Relaxed crystal structures

AgTaTeO6 (P312), relaxed in r2SCAN:
{"group": "P312", "cell": {"a": 5.291, "c": 5.102}, "sites": [["Ag", "1a", 0, 0, 0], ["Ta", "1d", "1/3", "2/3", 0.5], ["Te", "1f", "2/3", "1/3", 0.5], ["O", "6l", 0.3874, 0.0087, 0.2894]]}

AgTaTeO6 (P2/c), relaxed in r2SCAN:
{"group": "P2/c", "cell": {"a": 5.125, "b": 9.161, "c": 5.262, "beta": 91.26}, "sites": [["Ag", "2e", 0, 0.2388, 0.25], ["Ta", "2f", 0.5, 0.9229, 0.25], ["Te", "2f", 0.5, 0.5854, 0.25], ["O", "4g", 0.2824, 0.0541, 0.054], ["O", "4g", 0.2897, 0.2586, 0.6254], ["O", "4g", 0.2929, 0.4381, 0.0599]]}

Ag2TeO2F4 (Pbcn), relaxed in r2SCAN:
{"group": "Pbcn", "cell": {"a": 4.88, "b": 18.612, "c": 6.001}, "sites": [["Ag", "4c", 0, 0.0753, 0.25], ["Ag", "4c", 0, 0.7054, 0.25], ["Te", "4c", 0, 0.3857, 0.25], ["O", "8d", 0.1829, 0.3813, 0.9854], ["F", "8d", 0.2428, 0.4581, 0.365], ["F", "8d", 0.2402, 0.3101, 0.3668]]}
